Relaxed structures: P63/mmc AuSn(10-10) on P4/nmm CaHI(001)

4 cells of AuSn(10-10) on 6 of CaHI(001), with [0001] along [110]; the film is strained by +1.6% and −1.8% in the plane and +0.5% along its normal. The learned potential PET-MAD placed the film on the substrate, for up to three pairs of terminations. DFT then relaxed up to 6 Å on each side of the interface, with the rest of the substrate held and the rest of the film rigid, and the same atoms of each slab alone.

The interface (32 Au, 36 Ca, 36 H, 36 I and 32 Sn atoms), relaxed in r2SCAN+rVV10:
172
Lattice="4.0116 4.0116 0 -12.0348 12.0348 0 0 0 53.76" pbc="T T F"
I -2.003 4.011 7.07
I 2.009 4.011 7.07
I -6.014 8.022 7.07
I -2.003 8.022 7.07
I -10.026 12.034 7.07
I -6.014 12.034 7.07
Ca 0.002 2.004 8.662
Ca -4.01 6.016 8.662
Ca 0.002 6.016 8.662
Ca -8.021 10.027 8.662
Ca -4.01 10.027 8.662
Ca -8.021 14.039 8.662
H 0.002 0 9.875
H 2.004 2.005 9.875
H -4.009 4.011 9.875
H 0.002 4.011 9.875
H -2.008 6.017 9.875
H 2.004 6.017 9.875
H -8.021 8.023 9.875
H -4.01 8.023 9.875
H -6.019 10.028 9.875
H -2.008 10.028 9.875
H -8.021 12.035 9.875
H -6.019 14.04 9.875
Ca -2.006 4.012 11.087
Ca 2.006 4.012 11.087
Ca -6.017 8.023 11.087
Ca -2.006 8.023 11.087
Ca -10.029 12.035 11.087
Ca -6.017 12.035 11.087
I 0 2.006 12.659
I -4.012 6.017 12.659
I 0 6.017 12.659
I -8.023 10.029 12.659
I -4.012 10.029 12.659
I -8.023 14.04 12.659
I -2.006 4.012 15.844
I 2.006 4.012 15.844
I -6.017 8.023 15.844
I -2.006 8.023 15.844
I -10.029 12.035 15.844
I -6.017 12.035 15.844
Ca 0 2.006 17.416
Ca -4.012 6.017 17.416
Ca 0 6.017 17.416
Ca -8.023 10.029 17.416
Ca -4.012 10.029 17.416
Ca -8.023 14.04 17.416
H 0 0 18.63
H -2.006 2.006 18.63
H 2.006 2.006 18.63
H -4.012 4.012 18.63
H 0 4.012 18.63
H -6.017 6.017 18.63
H -2.006 6.017 18.63
H -8.023 8.023 18.63
H -4.012 8.023 18.63
H -10.029 10.029 18.63
H -6.017 10.029 18.63
H -8.023 12.035 18.63
Ca -2.006 4.012 19.845
Ca 2.006 4.012 19.845
Ca -6.017 8.023 19.845
Ca -2.006 8.023 19.845
Ca -10.029 12.035 19.845
Ca -6.017 12.035 19.845
I 0 2.006 21.417
I -4.012 6.017 21.417
I 0 6.017 21.417
I -8.023 10.029 21.417
I -4.012 10.029 21.417
I -8.023 14.04 21.417
I -2.006 4.012 24.602
I 2.006 4.012 24.602
I -6.017 8.023 24.602
I -2.006 8.023 24.602
I -10.029 12.035 24.602
I -6.017 12.035 24.602
Ca 0.003 2.002 26.152
Ca -4.016 6.021 26.152
Ca -0.002 6.016 26.167
Ca -8.023 10.029 26.152
Ca -4.015 10.031 26.164
Ca -8.021 14.037 26.165
H 0.001 0.003 27.363
H -1.997 2.001 27.36
H 2.001 2.003 27.363
H -4.017 4.022 27.36
H 0.002 3.999 27.36
H -6.015 6.019 27.362
H -2.019 6.02 27.36
H -8.022 8.031 27.355
H -4.014 8.019 27.362
H -10.021 10.031 27.355
H -6.025 10.027 27.355
H -8.025 12.027 27.355
Ca -2.009 4.009 28.542
Ca 2.014 4.001 28.558
Ca -6.022 8.026 28.559
Ca -2.017 8.032 28.557
Ca -10.026 12.03 28.559
Ca -6.017 12.035 28.55
I -0.007 6.013 30.036
I -4.033 10.045 30.066
I -8.007 14.019 30.066
I 0 2.004 30.196
I -4.014 6.018 30.195
I -8.019 10.033 30.167
Sn -5.916 12.122 33.222
Sn -2.891 9.12 33.336
Sn -8.918 15.147 33.34
Sn 0.117 6.121 33.455
Au -7.422 7.643 34.44
Au -10.394 10.615 34.442
Au -1.359 1.603 34.538
Au 0.617 3.576 34.526
Au -4.402 4.645 34.536
Au -2.428 6.622 34.526
Au -5.433 9.63 34.453
Au -8.408 12.605 34.454
Sn -4.936 7.149 35.643
Sn -7.917 10.12 35.622
Sn -10.89 13.103 35.643
Sn -1.89 4.116 35.664
Sn -4.406 10.636 36.899
Sn -7.404 13.633 36.899
Sn 1.619 4.602 36.955
Sn -1.403 7.626 36.955
Au -2.893 3.113 38.169
Au -0.899 5.107 38.17
Au -5.911 6.132 38.163
Au -3.919 8.126 38.162
Au -8.91 9.13 38.154
Au -6.916 11.123 38.152
Au -11.909 12.129 38.163
Au -9.915 14.121 38.162
Sn -0.392 2.606 39.415
Sn -3.401 5.615 39.415
Sn -6.409 8.623 39.415
Sn -9.418 11.632 39.415
Sn 0.111 6.115 40.626
Sn -2.898 9.124 40.626
Sn -5.906 12.132 40.626
Sn -8.915 15.141 40.626
Au -1.393 1.605 41.908
Au 0.612 3.611 41.907
Au -4.402 4.613 41.908
Au -2.396 6.62 41.907
Au -7.411 7.622 41.908
Au -5.405 9.629 41.907
Au -10.42 10.631 41.908
Au -8.414 12.637 41.907
Sn -1.895 4.111 43.106
Sn -4.903 7.12 43.106
Sn -7.912 10.128 43.106
Sn -10.921 13.137 43.106
Sn 1.634 4.592 44.424
Sn -1.375 7.601 44.424
Sn -4.383 10.61 44.424
Sn -7.392 13.618 44.424
Au -2.888 3.079 45.572
Au -0.866 5.1 45.575
Au -5.897 6.088 45.572
Au -3.874 8.108 45.575
Au -8.906 9.096 45.572
Au -6.883 11.117 45.575
Au -11.914 12.105 45.572
Au -9.892 14.126 45.575
Sn -0.373 2.584 46.758
Sn -3.382 5.593 46.758
Sn -6.391 8.602 46.758
Sn -9.399 11.611 46.758

The strained slab of P63/mmc AuSn(10-10) alone (32 Au and 32 Sn atoms), relaxed in r2SCAN+rVV10:
64
Lattice="4.0116 4.0116 0 -12.0348 12.0348 0 0 0 26.88" pbc="T T F"
Sn 0.143 6.081 6.694
Sn -2.864 9.092 6.694
Sn -5.875 12.1 6.693
Sn -8.881 15.109 6.694
Au -1.356 1.579 7.901
Au 0.638 3.572 7.902
Au -4.363 4.587 7.901
Au -2.373 6.582 7.903
Au -7.374 7.597 7.899
Au -5.38 9.589 7.901
Au -10.382 10.605 7.902
Au -8.39 12.599 7.901
Sn -1.865 4.083 9.04
Sn -4.876 7.09 9.041
Sn -7.883 10.1 9.04
Sn -10.892 13.109 9.041
Sn 1.607 4.623 10.342
Sn -1.401 7.632 10.342
Sn -4.41 10.64 10.341
Sn -7.42 13.648 10.342
Au 0.107 0.12 11.568
Au 2.099 2.113 11.569
Au -2.901 3.129 11.568
Au -0.909 5.122 11.569
Au -5.91 6.138 11.569
Au -3.918 8.13 11.568
Au -8.919 9.146 11.568
Au -6.926 11.138 11.569
Sn -0.406 2.627 12.824
Sn -3.414 5.635 12.824
Sn -6.423 8.644 12.824
Sn -9.432 11.653 12.824
Sn 3.106 3.127 14.034
Sn 0.098 6.136 14.034
Sn -2.911 9.144 14.034
Sn -5.92 12.153 14.034
Au -1.407 1.625 15.316
Au 0.599 3.632 15.316
Au -4.416 4.634 15.316
Au -2.41 6.641 15.316
Au -7.424 7.643 15.316
Au -5.418 9.649 15.316
Au -10.433 10.651 15.316
Au -8.427 12.658 15.316
Sn 1.1 1.123 16.515
Sn -1.908 4.131 16.515
Sn -4.917 7.14 16.515
Sn -7.926 10.149 16.515
Sn 1.62 4.613 17.833
Sn -1.388 7.622 17.833
Sn -4.397 10.63 17.833
Sn -7.406 13.639 17.833
Au -2.902 3.099 18.98
Au -0.879 5.12 18.984
Au -5.911 6.108 18.98
Au -3.888 8.129 18.984
Au -8.919 9.117 18.98
Au -6.897 11.138 18.984
Au -11.928 12.126 18.98
Au -9.905 14.147 18.984
Sn -0.387 2.605 20.167
Sn -3.396 5.614 20.167
Sn -6.404 8.623 20.167
Sn -9.413 11.631 20.167
